Relaxed structures: P-3m1 CaMg2Bi2(10-11) on Fd-3m C(111)

2 cells of CaMg2Bi2(10-11) on 14 of C(111), with [2-1-1-3] along [11-2]; the film is strained by −2.0% and −4.6% in the plane and +2.0% along its normal. The learned potential PET-MAD placed the film on the substrate, for up to three pairs of terminations. DFT then relaxed up to 6 Å on each side of the interface, with the rest of the substrate held and the rest of the film rigid, and the same atoms of each slab alone.

The interface (28 Bi, 196 C, 14 Ca, 14 H and 28 Mg atoms), relaxed in r2SCAN+rVV10:
280
Lattice="-7.5494 -4.3586 0 2.5165 -8.7173 0 0 0 53.76" pbc="T T F"
H -5.031 -10.171 7.178
H -2.515 -10.171 7.178
H -6.289 -7.991 7.178
H -3.773 -7.991 7.178
H -1.257 -7.991 7.178
H 1.26 -7.991 7.178
H -5.031 -5.812 7.178
H -2.515 -5.812 7.178
H 0.002 -5.812 7.178
H -6.289 -3.632 7.178
H -3.773 -3.632 7.178
H -1.257 -3.632 7.178
H -2.515 -1.453 7.178
H 0.002 -1.453 7.178
C -5.032 -10.171 8.279
C -2.516 -10.171 8.279
C -6.291 -7.991 8.279
C -3.774 -7.991 8.279
C -1.258 -7.991 8.279
C 1.259 -7.991 8.279
C -5.032 -5.812 8.279
C -2.516 -5.812 8.279
C 0 -5.812 8.279
C -6.291 -3.633 8.279
C -3.774 -3.633 8.279
C -1.258 -3.633 8.279
C -2.516 -1.453 8.279
C 0 -1.453 8.279
C -5.032 -11.624 8.763
C -3.774 -9.444 8.763
C -1.258 -9.444 8.763
C -5.032 -7.265 8.763
C -2.516 -7.265 8.763
C 0.001 -7.265 8.763
C -6.29 -5.086 8.763
C -3.774 -5.086 8.763
C -1.258 -5.086 8.763
C 1.259 -5.086 8.763
C -5.032 -2.906 8.763
C -2.516 -2.906 8.763
C 0.001 -2.906 8.763
C -1.258 -0.727 8.763
C -5.033 -11.623 10.305
C -3.775 -9.444 10.305
C -1.258 -9.444 10.305
C -5.033 -7.265 10.305
C -2.516 -7.265 10.305
C 0 -7.265 10.305
C -6.291 -5.086 10.305
C -3.775 -5.085 10.305
C -1.258 -5.086 10.305
C 1.258 -5.085 10.305
C -5.033 -2.906 10.305
C -2.516 -2.906 10.305
C 0 -2.906 10.305
C -1.258 -0.727 10.305
C -3.774 -10.897 10.817
C -5.033 -8.718 10.817
C -2.516 -8.718 10.817
C 0 -8.718 10.817
C -6.291 -6.538 10.817
C -3.774 -6.538 10.817
C -1.258 -6.538 10.817
C 1.259 -6.538 10.817
C -5.033 -4.359 10.817
C -2.516 -4.359 10.817
C 0 -4.359 10.817
C -3.774 -2.18 10.817
C -1.258 -2.18 10.817
C 0 0 10.817
C -3.775 -10.897 12.355
C -5.033 -8.717 12.355
C -2.516 -8.717 12.355
C 0 -8.717 12.355
C -6.291 -6.538 12.355
C -3.775 -6.538 12.355
C -1.258 -6.538 12.355
C 1.258 -6.538 12.355
C -5.033 -4.359 12.355
C -2.516 -4.359 12.355
C 0 -4.359 12.355
C -3.775 -2.179 12.355
C -1.258 -2.179 12.355
C 0 0 12.355
C -5.033 -10.17 12.868
C -2.516 -10.17 12.868
C -6.291 -7.991 12.868
C -3.775 -7.991 12.868
C -1.258 -7.991 12.868
C 1.258 -7.991 12.868
C -5.033 -5.812 12.868
C -2.517 -5.812 12.868
C 0 -5.811 12.868
C -6.291 -3.632 12.868
C -3.775 -3.632 12.868
C -1.258 -3.632 12.868
C -2.516 -1.453 12.868
C 0 -1.453 12.868
C -5.033 -10.17 14.409
C -2.516 -10.17 14.409
C -6.291 -7.991 14.409
C -3.775 -7.991 14.409
C -1.258 -7.991 14.409
C 1.258 -7.991 14.409
C -5.033 -5.812 14.409
C -2.517 -5.812 14.409
C 0 -5.811 14.409
C -6.291 -3.632 14.409
C -3.775 -3.632 14.409
C -1.258 -3.632 14.409
C -2.516 -1.453 14.409
C 0 -1.453 14.409
C -5.033 -11.623 14.923
C -3.775 -9.444 14.923
C -1.258 -9.444 14.923
C -5.033 -7.264 14.923
C -2.517 -7.264 14.923
C 0 -7.264 14.923
C -6.291 -5.085 14.923
C -3.775 -5.085 14.923
C -1.258 -5.085 14.923
C 1.258 -5.085 14.923
C -5.033 -2.906 14.923
C -2.517 -2.906 14.923
C 0 -2.906 14.923
C -1.258 -0.726 14.923
C -5.033 -11.623 16.464
C -3.775 -9.444 16.464
C -1.258 -9.444 16.464
C -5.033 -7.264 16.464
C -2.517 -7.264 16.464
C 0 -7.264 16.464
C -6.291 -5.085 16.464
C -3.775 -5.085 16.464
C -1.258 -5.085 16.464
C 1.258 -5.085 16.464
C -5.033 -2.906 16.464
C -2.517 -2.906 16.464
C 0 -2.906 16.464
C -1.258 -0.726 16.464
C -3.775 -10.897 16.978
C -5.033 -8.717 16.978
C -2.516 -8.717 16.978
C 0 -8.717 16.978
C -6.291 -6.538 16.978
C -3.775 -6.538 16.978
C -1.258 -6.538 16.978
C 1.258 -6.538 16.978
C -5.033 -4.359 16.978
C -2.516 -4.359 16.978
C 0 -4.359 16.978
C -3.775 -2.179 16.978
C -1.258 -2.179 16.978
C 0 0 16.978
C -3.776 -10.895 18.525
C -1.258 -10.892 18.506
C -5.031 -8.72 18.536
C -2.517 -8.719 18.52
C -0.004 -8.715 18.541
C 2.514 -8.717 18.545
C -6.294 -6.541 18.529
C -3.776 -6.54 18.515
C -1.261 -6.542 18.537
C 1.257 -6.542 18.542
C -5.039 -4.357 18.509
C -2.517 -4.359 18.511
C 0.003 -4.357 18.536
C -1.255 -2.179 18.531
C -3.778 -12.345 19.032
C -5.033 -10.175 19.03
C -2.512 -10.172 19.015
C -6.291 -7.991 19.03
C -3.77 -7.991 19.033
C -1.267 -7.993 19.042
C 1.256 -7.992 19.047
C -5.031 -5.806 19.008
C -2.522 -5.814 19.019
C -0.002 -5.81 19.018
C -3.78 -3.629 18.986
C -1.26 -3.631 19.018
C -2.518 -1.455 19.029
C 0.003 -1.459 19.04
C -3.784 -3.622 20.508
C -5.033 -10.167 20.647
C -2.514 -10.169 20.57
C 0 -10.168 20.638
C -3.786 -7.996 20.622
C -1.262 -7.997 20.646
C -5.037 -5.814 20.559
C -2.521 -5.81 20.611
C -1.26 -3.638 20.616
C -6.289 -7.993 20.668
C 1.251 -7.999 20.669
C -0.003 -5.817 20.686
C -6.287 -3.639 20.676
C 0.008 -1.454 20.681
C -3.777 -5.061 20.996
C -1.279 -5.082 21.038
C 1.255 -5.088 21.018
C -5.016 -2.909 21.021
C -2.531 -2.919 21.002
C -0.003 -2.911 21.05
C -5.036 -11.619 21.076
C -1.27 -9.457 21.098
C -3.775 -9.44 21.061
C -5.025 -7.27 21.065
C -2.532 -7.271 21.053
C -0.014 -7.276 21.114
C -6.279 -5.086 21.074
C -1.245 -0.739 21.079
Mg -2.705 -10.2 22.792
Mg -5.196 -6.034 22.76
Bi -3.185 -3.868 23.11
Ca 0.223 -9.112 23.177
Ca -0.195 -5.646 23.151
Bi -2.684 -7.331 23.514
Bi -5.106 -11.332 23.671
Bi -0.043 -2.738 23.85
Mg -5.043 -8.583 24.586
Mg -6.529 -4.725 24.974
Mg -3.235 -3.872 26.132
Mg -2.012 -8.206 26.19
Bi 0.102 -9.969 26.872
Bi -1.146 -5.617 26.939
Ca 1.57 -7.174 27.288
Ca 0.305 -2.894 27.362
Bi -4.454 -8.804 27.616
Bi -5.712 -4.445 27.616
Mg -2.356 -10.574 28.408
Mg -3.614 -6.215 28.408
Mg 0.451 -9.878 29.831
Mg -0.807 -5.519 29.831
Bi 1.293 -7.29 30.62
Bi 0.035 -2.931 30.62
Ca -4.758 -8.895 30.959
Ca -6.016 -4.536 30.959
Bi -2 -10.497 31.302
Bi -3.258 -6.138 31.302
Mg -1.16 -7.908 32.093
Mg -2.418 -3.55 32.093
Mg 1.647 -7.212 33.516
Mg 0.389 -2.853 33.516
Bi -5.061 -8.983 34.305
Bi -6.319 -4.624 34.305
Ca -2.304 -10.588 34.644
Ca -3.562 -6.229 34.644
Bi -0.805 -7.832 34.987
Bi -2.063 -3.473 34.987
Mg 0.035 -5.243 35.779
Mg -1.223 -0.884 35.779
Mg -4.707 -8.905 37.202
Mg -5.965 -4.546 37.202
Bi -2.607 -10.676 37.99
Bi -3.865 -6.317 37.99
Ca -1.108 -7.923 38.33
Ca -2.367 -3.564 38.33
Bi 0.391 -5.166 38.673
Bi -0.867 -0.807 38.673
Mg -5.06 -11.294 39.464
Mg -6.319 -6.936 39.464
Mg -2.253 -10.598 40.887
Mg -3.511 -6.24 40.887
Bi -1.411 -8.011 41.676
Bi -2.67 -3.652 41.676
Ca 0.076 -5.257 42.077
Ca -1.182 -0.899 42.077
Bi -4.687 -11.212 42.351
Bi -5.945 -6.854 42.351
Mg -3.825 -8.62 43.216
Mg -5.083 -4.261 43.216
Mg -0.988 -7.896 44.561
Mg -2.246 -3.537 44.561
Bi -0.176 -5.322 45.456
Bi -1.435 -0.963 45.456
Ca -5.004 -11.299 45.572
Ca -6.262 -6.94 45.572
Bi -3.515 -8.557 46.166
Bi -4.774 -4.198 46.166
Mg -1.386 -10.316 46.567
Mg -2.644 -5.957 46.567

The strained slab of P-3m1 CaMg2Bi2(10-11) alone (28 Bi, 14 Ca and 28 Mg atoms), relaxed in r2SCAN+rVV10:
70
Lattice="-7.5494 -4.3586 0 2.5165 -8.7173 0 0 0 38.4" pbc="T T F"
Mg -3.301 -10.78 7.286
Mg -4.56 -6.421 7.287
Bi -2.423 -8.181 7.685
Bi -3.681 -3.822 7.685
Ca 0.299 -9.805 8.317
Bi 1.759 -7.061 8.34
Ca -0.959 -5.447 8.317
Bi 0.501 -2.702 8.341
Mg -4.994 -8.848 9.285
Mg -6.253 -4.489 9.285
Mg -2.138 -8.13 10.643
Mg -3.396 -3.772 10.643
Bi -0.022 -9.897 11.502
Bi -1.28 -5.539 11.502
Ca 1.505 -7.133 11.77
Ca 0.247 -2.775 11.769
Bi -4.559 -8.735 12.169
Bi -5.818 -4.376 12.169
Mg -2.461 -10.505 12.96
Mg -3.72 -6.146 12.96
Mg 0.346 -9.809 14.383
Mg -0.912 -5.45 14.383
Bi 1.188 -7.221 15.172
Bi -0.07 -2.862 15.172
Ca -4.863 -8.826 15.511
Ca -6.121 -4.467 15.511
Bi -2.106 -10.428 15.854
Bi -3.364 -6.069 15.854
Mg -1.266 -7.839 16.646
Mg -2.524 -3.481 16.646
Mg 1.541 -7.143 18.069
Mg 0.283 -2.784 18.069
Bi -5.166 -8.914 18.858
Bi -6.424 -4.555 18.858
Ca -2.409 -10.519 19.197
Ca -3.668 -6.16 19.197
Bi -0.91 -7.763 19.54
Bi -2.168 -3.404 19.54
Mg -0.07 -5.174 20.331
Mg -1.328 -0.815 20.331
Mg -4.812 -8.836 21.754
Mg -6.071 -4.478 21.754
Bi -2.712 -10.607 22.543
Bi -3.971 -6.249 22.543
Ca -1.214 -7.854 22.882
Ca -2.472 -3.495 22.882
Bi 0.285 -5.097 23.225
Bi -0.973 -0.739 23.225
Mg -5.166 -11.226 24.017
Mg -6.424 -6.867 24.017
Mg -2.359 -10.529 25.44
Mg -3.617 -6.171 25.44
Bi -1.517 -7.942 26.228
Bi -2.775 -3.583 26.228
Ca -0.029 -5.188 26.63
Ca -1.287 -0.83 26.63
Bi -4.792 -11.143 26.903
Bi -6.05 -6.785 26.903
Mg -3.931 -8.551 27.768
Mg -5.189 -4.192 27.768
Mg -1.093 -7.827 29.113
Mg -2.352 -3.468 29.113
Bi -0.282 -5.253 30.009
Bi -1.54 -0.894 30.009
Ca -5.109 -11.23 30.124
Ca -6.367 -6.871 30.124
Bi -3.621 -8.488 30.718
Bi -4.879 -4.129 30.718
Mg -1.491 -10.247 31.119
Mg -2.749 -5.888 31.119
